Relaxed structures: Pca21 ZrO2(110) on I-42d CuGaS2(110)

2 cells of ZrO2(110) on 2 of CuGaS2(110), with [1-10] along [1-10]; the film is strained by +2.9% and +2.6% in the plane and −1.6% along its normal. The learned potential PET-MAD placed the film on the substrate, for up to three pairs of terminations. DFT then relaxed up to 6 Å on each side of the interface, with the rest of the substrate held and the rest of the film rigid, and the same atoms of each slab alone.

The interface (24 Cu, 24 Ga, 80 O, 48 S and 40 Zr atoms), relaxed in r2SCAN+rVV10:
216
Lattice="4.3727 6.0972 0 -8.5019 6.0972 0 0 0 53.76" pbc="T T F"
S -3.189 2.337 7.277
S -5.254 8.434 7.277
S -7.486 5.406 7.602
S -1.048 5.406 7.602
Cu -1.369 3.237 8.131
Ga -5.573 6.471 8.122
Ga 0.864 6.471 8.122
Cu -3.434 9.334 8.131
Cu -6.149 8.968 9.299
Cu 0.289 8.968 9.299
S 0.088 2.283 9.509
S -4.242 5.25 9.477
S 2.195 5.25 9.477
Ga -2.126 6.092 9.474
Ga 4.312 6.092 9.474
S -1.976 8.38 9.509
S -3.174 2.287 11.343
Cu -5.294 6.093 11.339
Cu 1.143 6.093 11.339
S -5.239 8.384 11.343
Ga -1.013 3.061 11.353
S -7.455 5.346 11.361
S -1.018 5.346 11.361
Ga -3.078 9.158 11.353
Cu 0 0 13.229
S 0.029 2.285 13.231
Ga -4.251 3.049 13.229
Ga 2.186 3.049 13.229
S -4.22 5.337 13.228
S 2.218 5.337 13.228
Cu -2.065 6.097 13.229
S -2.035 8.382 13.231
S -3.187 2.288 15.107
Cu -1.032 3.049 15.105
S -1.003 5.334 15.103
Ga -5.283 6.097 15.105
Ga 1.154 6.097 15.105
S -5.252 8.385 15.107
Cu -3.097 9.146 15.105
S -3.067 11.431 15.103
Ga 0 0 16.981
S 0.031 2.288 16.979
Cu -4.251 3.049 16.981
Cu 2.186 3.049 16.981
S -4.221 5.334 16.983
S 2.216 5.334 16.983
Ga -2.065 6.097 16.981
S -2.033 8.385 16.979
Ga -1.032 3.049 18.857
S -7.438 5.337 18.858
S -1.001 5.337 18.858
Cu -5.283 6.097 18.857
Cu 1.154 6.097 18.857
S -5.254 8.382 18.855
S 1.183 8.382 18.855
Ga -3.097 9.146 18.857
Cu 0 0 20.733
S 0.029 2.285 20.734
Ga -4.251 3.049 20.733
Ga 2.186 3.049 20.733
S -4.22 5.337 20.731
S 2.218 5.337 20.731
Cu -2.065 6.097 20.733
S -2.035 8.382 20.734
S -3.187 2.288 22.61
Cu -1.032 3.049 22.608
S -1.003 5.334 22.607
Ga -5.283 6.097 22.608
Ga 1.154 6.097 22.608
S -5.252 8.385 22.61
Cu -3.097 9.146 22.608
S -3.067 11.431 22.607
S -4.194 5.299 24.444
S 0.026 2.289 24.461
Cu 2.171 3.068 24.486
S 2.212 5.35 24.491
Ga -2.061 6.109 24.482
Ga 4.369 6.097 24.473
S -2.019 8.387 24.458
Cu 0.156 9.101 24.56
Cu -5.264 6.146 26.238
Ga -1.134 3.106 26.253
S -7.373 5.308 26.314
S -0.958 5.367 26.342
Ga -3.097 9.108 26.327
Cu 1.199 6.171 26.374
S -5.265 8.401 26.369
S -3.251 2.342 26.534
Cu 4.08 6.186 27.747
S -0.026 2.3 28.077
S -4.202 5.53 28.12
S 2.166 5.208 28.209
S -1.994 8.299 28.169
Cu -1.96 5.971 28.263
Ga -6.342 9.037 28.305
Ga -4.271 3.305 28.545
O -5.901 8.133 29.87
O -3.135 2.522 29.975
O -1.673 5.059 30.066
O -5.298 3.893 30.188
O -1.16 0.974 30.324
O -7.248 5.466 30.337
Zr -5.265 6.151 30.427
Zr 1.337 6.282 30.443
Zr -1.008 3.136 30.477
Zr -2.934 9.356 30.488
O 0.848 4.211 30.749
O -3.399 7.332 30.819
O -0.358 7.099 31.341
O -4.652 10.101 31.353
Zr 0.035 0.086 31.817
Zr -4.204 3.103 31.831
Zr -2.106 6.028 31.848
Zr 2.145 3.006 31.935
O 0.026 2.221 32.144
O -4.261 5.248 32.095
O -2.103 3.759 32.209
O -6.25 6.994 32.194
O 2.202 6.029 32.273
O -1.995 9.208 32.265
O 1.239 3.939 33.624
O -3.013 7.01 33.614
O 0.458 8.253 33.637
O -3.752 11.329 33.626
O -0.782 5.609 33.755
O -5.017 8.698 33.796
Zr -0.816 3.292 33.906
Zr -5.057 6.363 33.887
Zr 1.241 6.261 34.038
Zr -2.995 9.323 34.045
O -1.29 1.368 34.449
O -5.52 4.43 34.459
O -2.52 4.147 34.972
O -6.771 7.196 34.972
Zr 2.293 3.206 35.433
Zr -1.958 6.255 35.433
Zr -4.193 3.099 35.55
Zr -8.444 6.147 35.55
O 2.237 5.352 35.654
O -2.014 8.401 35.654
O 0.136 3.335 35.799
O -4.115 6.384 35.799
O 0.211 7.03 35.826
O -4.039 10.078 35.826
O -0.861 1.039 37.202
O -5.112 4.087 37.202
O -1.64 5.347 37.228
O -5.891 8.396 37.228
O -2.873 2.708 37.373
O -7.124 5.756 37.373
Zr 1.445 6.474 37.478
Zr -2.806 9.523 37.478
Zr -0.826 3.347 37.592
Zr -5.077 6.396 37.592
O 0.989 4.554 38.055
O -3.262 7.603 38.055
O -0.246 7.318 38.566
O -4.497 10.367 38.566
Zr 0.194 0.28 39.027
Zr -4.056 3.329 39.027
Zr -1.919 6.27 39.144
Zr -6.17 9.319 39.144
O 0.138 2.426 39.247
O -4.113 5.475 39.247
O -1.887 4.104 39.419
O 2.41 6.506 39.393
O -6.138 7.152 39.419
O -1.841 9.555 39.393
O 1.413 4.21 40.795
O -2.837 7.258 40.795
O 0.634 8.518 40.822
O -3.617 11.567 40.822
O -0.599 5.879 40.967
O -4.849 8.928 40.967
Zr -0.654 3.548 41.072
Zr -4.904 6.596 41.072
Zr 1.448 6.518 41.186
Zr -2.803 9.567 41.186
O -1.11 1.628 41.649
O -5.361 4.677 41.649
O -2.337 4.393 42.153
O -6.588 7.442 42.153
Zr 2.466 3.505 42.556
Zr -1.784 6.553 42.556
Zr -4.007 3.315 42.697
Zr -8.258 6.364 42.697
O 2.432 5.602 42.816
O -1.819 8.65 42.816
O 0.316 3.582 42.999
O -3.934 6.63 42.999
O 0.389 7.276 43.035
O -3.862 10.324 43.035
O -1.364 5.62 44.349
O -5.615 8.668 44.349
O -0.647 1.296 44.356
O -4.898 4.345 44.356
O -2.709 2.921 44.531
O -6.96 5.97 44.531
Zr -0.671 3.578 44.823
Zr -4.922 6.626 44.823
Zr 1.636 6.749 44.847
Zr -2.615 9.798 44.847
O 1.202 4.782 45.24
O -3.049 7.831 45.24
O 0.01 7.486 46.038
O -4.241 10.535 46.038
Zr 0.314 0.625 46.076
Zr -3.937 3.674 46.076
Zr -1.805 6.388 46.089
Zr -6.056 9.437 46.089
O 0.394 2.679 46.304
O -3.857 5.728 46.304
O -1.772 4.407 46.561
O 2.758 6.7 46.558
O -6.023 7.456 46.561
O -1.493 9.749 46.558

The strained slab of Pca21 ZrO2(110) alone (80 O and 40 Zr atoms), relaxed in r2SCAN+rVV10:
120
Lattice="4.3727 6.0972 0 -8.5019 6.0972 0 0 0 30.24" pbc="T T F"
O -1.134 0.833 6.879
O -5.385 3.881 6.879
O -1.711 4.965 6.884
O -5.962 8.013 6.884
O -3.049 2.4 7.126
O -7.299 5.448 7.126
Zr 1.346 6.329 7.334
Zr -2.905 9.378 7.334
Zr -1.131 3.13 7.353
O 0.91 4.256 7.403
Zr -5.382 6.179 7.353
O -3.341 7.305 7.404
O -0.399 7.053 8.188
O -4.65 10.101 8.188
Zr 0.005 0.065 8.605
Zr 2.121 2.962 8.589
Zr -4.246 3.114 8.605
Zr -2.13 6.011 8.589
O -0.023 2.208 8.896
O -4.274 5.256 8.896
O -2.076 3.826 9.078
O 2.219 6.155 9.078
O -6.327 6.875 9.078
O -2.031 9.204 9.078
O 1.224 3.965 10.397
O -3.027 7.014 10.397
O 0.446 8.272 10.433
O -3.805 11.321 10.433
O -0.783 5.621 10.614
O -5.034 8.67 10.614
Zr -0.809 3.306 10.729
Zr -5.06 6.355 10.729
Zr 1.211 6.264 10.869
Zr -3.04 9.313 10.869
O -1.293 1.379 11.274
O -5.544 4.428 11.274
O -2.53 4.151 11.782
O -6.782 7.199 11.782
Zr 2.282 3.209 12.243
Zr -1.969 6.258 12.243
Zr -4.204 3.102 12.36
Zr -8.455 6.151 12.36
O 2.226 5.356 12.464
O -2.025 8.404 12.464
O 0.125 3.339 12.609
O -4.126 6.387 12.609
O 0.201 7.033 12.636
O -4.05 10.082 12.636
O -0.872 1.042 14.012
O -5.122 4.091 14.012
O -1.651 5.351 14.038
O -5.902 8.399 14.038
O -2.883 2.711 14.183
O -7.134 5.76 14.183
Zr 1.434 6.477 14.288
Zr -2.817 9.526 14.288
Zr -0.837 3.351 14.402
Zr -5.088 6.399 14.402
O 0.978 4.558 14.865
O -3.273 7.606 14.865
O -0.256 7.322 15.376
O -4.507 10.37 15.376
Zr 0.184 0.283 15.837
Zr -4.067 3.332 15.837
Zr -1.929 6.273 15.954
Zr -6.181 9.322 15.954
O 0.128 2.429 16.057
O -4.123 5.478 16.057
O -1.898 4.107 16.229
O 2.399 6.51 16.203
O -6.149 7.156 16.229
O -1.851 9.558 16.203
O 1.403 4.213 17.605
O -2.848 7.262 17.605
O 0.623 8.522 17.632
O -3.628 11.571 17.632
O -0.609 5.882 17.777
O -4.86 8.931 17.777
Zr -0.664 3.551 17.882
Zr -4.915 6.6 17.882
Zr 1.437 6.522 17.995
Zr -2.814 9.57 17.995
O -1.12 1.631 18.459
O -5.371 4.68 18.459
O -2.348 4.397 18.963
O -6.599 7.445 18.963
Zr 2.456 3.508 19.366
Zr -1.795 6.557 19.366
Zr -4.017 3.318 19.507
Zr -8.268 6.367 19.507
O 2.421 5.605 19.626
O -1.83 8.654 19.626
O 0.306 3.585 19.809
O -3.945 6.634 19.809
O 0.378 7.279 19.845
O -3.873 10.328 19.845
O -0.658 1.3 21.166
O -4.909 4.348 21.166
O -1.375 5.623 21.159
O -5.626 8.672 21.159
O -2.72 2.925 21.341
O -6.971 5.973 21.341
Zr -0.682 3.581 21.633
Zr -4.933 6.63 21.633
Zr 1.625 6.753 21.657
Zr -2.626 9.802 21.657
O 1.191 4.786 22.05
O -3.06 7.834 22.05
O -0.001 7.49 22.848
O -4.252 10.538 22.848
Zr 0.303 0.629 22.886
Zr -3.948 3.678 22.886
Zr -1.816 6.392 22.899
Zr -6.067 9.441 22.899
O 0.383 2.683 23.114
O -3.868 5.731 23.114
O -1.783 4.411 23.371
O 2.747 6.704 23.368
O -6.034 7.459 23.371
O -1.504 9.753 23.368

The interface (24 Cu, 24 Ga, 80 O, 48 S and 40 Zr atoms), relaxed in r2SCAN+rVV10:
216
Lattice="4.3727 6.0972 0 -8.5019 6.0972 0 0 0 53.76" pbc="T T F"
S -3.189 2.337 6.975
S -5.254 8.434 6.975
S -7.486 5.406 7.299
S -1.048 5.406 7.299
Cu -1.369 3.237 7.828
Ga -5.573 6.471 7.82
Ga 0.864 6.471 7.82
Cu -3.434 9.334 7.828
Cu -6.149 8.968 8.996
Cu 0.289 8.968 8.996
S 0.088 2.283 9.207
S -4.242 5.25 9.174
S 2.195 5.25 9.174
Ga -2.126 6.092 9.172
Ga 4.312 6.092 9.172
S -1.976 8.38 9.207
S -3.174 2.287 11.041
Cu -5.294 6.093 11.036
Cu 1.143 6.093 11.036
S -5.239 8.384 11.041
Ga -1.013 3.061 11.051
S -7.455 5.346 11.058
S -1.018 5.346 11.058
Ga -3.078 9.158 11.051
Cu 0 0 12.927
S 0.029 2.285 12.929
Ga -4.251 3.049 12.927
Ga 2.186 3.049 12.927
S -4.22 5.337 12.925
S 2.218 5.337 12.925
Cu -2.065 6.097 12.927
S -2.035 8.382 12.929
S -3.187 2.288 14.804
Cu -1.032 3.049 14.803
S -1.003 5.334 14.801
Ga -5.283 6.097 14.803
Ga 1.154 6.097 14.803
S -5.252 8.385 14.804
Cu -3.097 9.146 14.803
S -3.067 11.431 14.801
Ga 0 0 16.678
S 0.031 2.288 16.677
Cu -4.251 3.049 16.678
Cu 2.186 3.049 16.678
S -4.221 5.334 16.68
S 2.216 5.334 16.68
Ga -2.065 6.097 16.678
S -2.033 8.385 16.677
Ga -1.032 3.049 18.554
S -7.438 5.337 18.556
S -1.001 5.337 18.556
Cu -5.283 6.097 18.554
Cu 1.154 6.097 18.554
S -5.254 8.382 18.552
S 1.183 8.382 18.552
Ga -3.097 9.146 18.554
Cu 0 0 20.43
S 0.029 2.285 20.432
Ga -4.251 3.049 20.43
Ga 2.186 3.049 20.43
S -4.22 5.337 20.428
S 2.218 5.337 20.428
Cu -2.065 6.097 20.43
S -2.035 8.382 20.432
S -3.187 2.288 22.308
Cu -1.032 3.049 22.306
S -1.003 5.334 22.304
Ga -5.283 6.097 22.306
Ga 1.154 6.097 22.306
S -5.252 8.385 22.308
Cu -3.097 9.146 22.306
S -3.067 11.431 22.304
S 0.065 2.268 24.133
Cu -4.276 3.067 24.166
S -4.223 5.344 24.168
S 2.229 5.3 24.167
Ga -2.062 6.09 24.197
S -2.048 8.376 24.184
Ga -4.129 12.174 24.181
Cu -6.271 9.102 24.259
Ga -1.079 3.026 25.94
S -7.414 5.319 26.042
Cu -5.299 6.149 26.012
Cu 1.175 6.126 26.001
S 1.15 8.386 26.021
S -0.958 5.309 26.068
Ga -3.105 9.139 26.055
S -5.271 8.422 26.229
S 0.062 2.203 27.758
S -4.151 5.312 27.775
S 2.161 5.481 27.949
S -2.018 8.314 27.929
Ga -4.214 3.067 28.014
Cu -1.973 5.97 27.981
Cu -4.101 12.044 27.976
Ga 2.077 3.265 28.06
O 1.18 8.139 29.224
O -2.918 11.064 29.352
O -5.608 8.981 29.757
Zr -1.265 2.931 30.023
Zr -5.415 5.811 30.048
O -1.338 5.847 29.954
Zr 0.66 6.179 29.993
Zr -3.55 9.27 30.004
O -4.905 3.96 30.211
O 0.485 4.003 30.217
O -0.83 1.096 30.281
O -3.796 7.111 30.278
O -2.436 3.32 31.608
O 1.911 5.598 31.557
O -6.687 6.38 31.582
O -2.307 8.69 31.572
Zr 1.904 3.468 31.721
Zr -2.349 6.53 31.69
O -0.089 7.282 31.778
O -4.367 10.32 31.758
Zr -0.281 0.261 31.987
Zr -4.545 3.281 32.04
O 0.182 2.445 32.339
O -4.139 5.473 32.257
O -1.011 5.18 32.902
O -5.271 8.238 32.886
Zr 0.844 6.324 33.413
Zr -3.419 9.376 33.413
Zr -1.423 3.283 33.505
Zr -5.696 6.328 33.49
O 2.89 6.992 33.619
O 1.611 4.343 33.717
O -2.668 7.39 33.717
O -1.372 10.045 33.65
O -3.468 2.59 33.813
O -7.725 5.64 33.797
O -0.217 2.704 35.148
O -4.467 5.753 35.148
O -0.136 6.397 35.175
O -4.387 9.445 35.175
O -2.241 4.383 35.32
O -6.492 7.431 35.32
Zr -0.181 0.534 35.425
Zr -4.432 3.583 35.425
Zr 1.959 3.478 35.538
Zr -2.292 6.526 35.538
O 2.52 5.584 36.002
O -1.731 8.633 36.002
O -3.09 2.252 36.512
O -7.341 5.301 36.512
Zr -1.274 3.461 36.973
Zr -5.525 6.509 36.973
Zr 0.827 6.429 37.09
Zr -3.424 9.477 37.09
O 0.777 4.096 37.194
O -3.474 7.144 37.194
O -0.46 1.459 37.339
O -4.711 4.508 37.339
O -1.236 5.764 37.366
O -5.487 8.813 37.366
O 2.058 5.876 38.742
O -2.193 8.924 38.742
O -2.235 3.47 38.768
O -6.486 6.519 38.768
O 0.033 7.554 38.914
O -4.218 10.602 38.914
Zr 2.093 3.705 39.018
Zr -2.158 6.754 39.018
Zr -0.14 0.551 39.132
Zr -4.391 3.6 39.132
O 0.421 2.658 39.595
O -3.829 5.706 39.595
O -0.816 5.423 40.106
O -5.067 8.472 40.106
Zr 1 6.632 40.567
Zr -3.25 9.68 40.567
Zr -1.272 3.502 40.684
Zr -5.523 6.551 40.684
O -1.322 1.17 40.788
O -5.572 4.218 40.788
O 1.814 4.63 40.933
O -2.437 7.679 40.933
O -3.334 2.838 40.959
O -7.585 5.886 40.959
O -0.045 2.891 42.295
O -4.296 5.94 42.295
O 0.061 6.73 42.378
O -4.19 9.778 42.378
O -2.019 4.615 42.478
O -6.27 7.663 42.478
Zr -0.019 0.751 42.602
Zr -4.27 3.8 42.602
Zr 2.237 3.701 42.66
Zr -2.014 6.75 42.66
O 2.69 5.893 43.25
O -1.561 8.941 43.25
O -2.962 2.602 43.909
O -7.213 5.65 43.909
Zr -0.981 3.683 44.11
Zr -5.232 6.732 44.11
O 1.027 4.286 44.284
O -3.224 7.334 44.284
O -0.173 1.712 44.497
O -4.424 4.761 44.497
Zr 0.992 6.694 44.481
Zr -3.259 9.743 44.481
O -1.006 5.945 44.564
O -5.257 8.993 44.564
O -1.667 3.533 45.961
Zr -3.576 3.786 45.998
Zr 2.248 4.04 46.016
O -5.918 6.581 45.961
Zr -7.827 6.835 45.998
Zr -2.003 7.088 46.016
O -0.038 7.958 46.074
O -4.29 11.007 46.074
O 1.719 5.941 46.166
O -2.532 8.989 46.166
O 1.169 2.598 46.842
O -3.083 5.647 46.842

The strained slab of Pca21 ZrO2(110) alone (80 O and 40 Zr atoms), relaxed in r2SCAN+rVV10:
120
Lattice="4.3727 6.0972 0 -8.5019 6.0972 0 0 0 30.72" pbc="T T F"
O 1.582 7.612 6.576
O -2.669 10.66 6.575
O 0.378 3.978 7.344
O -1.402 5.995 7.272
O -3.874 7.026 7.344
O -5.654 9.044 7.272
Zr -1.19 2.588 7.398
Zr -5.443 5.637 7.396
Zr 0.57 6.118 7.39
Zr -3.682 9.166 7.39
O -0.336 0.863 7.458
O -4.588 3.912 7.458
O 1.965 5.545 8.847
O -2.286 8.594 8.847
O -2.379 3.071 8.916
Zr 1.899 3.405 8.942
O -6.63 6.118 8.915
Zr -2.351 6.454 8.942
O -0.053 7.201 9.127
O -4.304 10.25 9.127
Zr 4.12 6.247 9.298
Zr -0.131 9.296 9.298
O 0.136 2.37 9.514
O -4.114 5.418 9.515
O -1.039 5.109 10.162
O -5.29 8.158 10.161
Zr 0.888 6.248 10.749
Zr -3.363 9.297 10.749
Zr -1.414 3.225 10.808
Zr -5.665 6.274 10.808
O 2.904 6.934 10.935
O -1.347 9.982 10.935
O 1.574 4.284 11.038
O -2.677 7.332 11.039
O -3.451 2.567 11.118
O -7.702 5.616 11.118
O -0.208 2.651 12.454
O -4.459 5.7 12.454
O -0.128 6.343 12.48
O -4.379 9.392 12.48
O -2.233 4.33 12.626
O -6.484 7.378 12.626
Zr -0.173 0.481 12.73
Zr -4.423 3.53 12.73
Zr 1.967 3.425 12.844
Zr -2.284 6.473 12.844
O 2.528 5.531 13.308
O -1.723 8.579 13.308
O 1.291 8.297 13.818
O -2.96 11.345 13.818
Zr -1.266 3.407 14.279
Zr -5.516 6.456 14.279
Zr 0.835 6.376 14.396
Zr -3.416 9.424 14.396
O 0.785 4.043 14.5
O -3.466 7.091 14.5
O -0.452 1.406 14.645
O -4.702 4.454 14.645
O -1.227 5.711 14.672
O -5.478 8.76 14.672
O 2.066 5.822 16.048
O -2.185 8.871 16.048
O -2.227 3.417 16.074
O -6.478 6.466 16.074
O 0.041 7.501 16.22
O -4.21 10.549 16.22
Zr 2.102 3.652 16.324
Zr -2.149 6.701 16.324
Zr -0.132 0.498 16.438
Zr -4.383 3.547 16.438
O 0.43 2.605 16.901
O -3.821 5.653 16.901
O -0.808 5.37 17.412
O -5.059 8.419 17.412
Zr 1.009 6.579 17.873
Zr -3.242 9.627 17.873
Zr -1.264 3.449 17.99
Zr -5.515 6.498 17.99
O -1.313 1.117 18.094
O -5.564 4.165 18.094
O 1.823 4.577 18.239
O -2.428 7.625 18.239
O -3.326 2.785 18.265
O -7.577 5.833 18.265
O -0.037 2.838 19.601
O -4.288 5.887 19.601
O 0.07 6.677 19.684
O -4.181 9.725 19.684
O -2.011 4.561 19.784
O -6.262 7.61 19.784
Zr -0.011 0.698 19.908
Zr -4.262 3.747 19.908
Zr 2.245 3.648 19.966
Zr -2.006 6.696 19.966
O 2.698 5.84 20.556
O -1.553 8.888 20.556
O -2.954 2.549 21.215
O -7.205 5.597 21.215
Zr -0.972 3.63 21.416
Zr -5.223 6.678 21.416
O 1.035 4.233 21.59
O -3.216 7.281 21.59
O -0.165 1.659 21.802
O -4.416 4.707 21.802
Zr 1 6.641 21.787
Zr -3.251 9.69 21.787
O -0.998 5.892 21.87
O -5.248 8.94 21.87
O -1.659 3.479 23.267
Zr -3.567 3.733 23.304
Zr 2.257 3.987 23.322
O -5.91 6.528 23.267
Zr -7.818 6.781 23.304
Zr -1.994 7.035 23.322
O -0.03 7.905 23.38
O -4.281 10.954 23.38
O 1.727 5.888 23.472
O -2.524 8.936 23.472
O 1.177 2.545 24.148
O -3.074 5.593 24.148
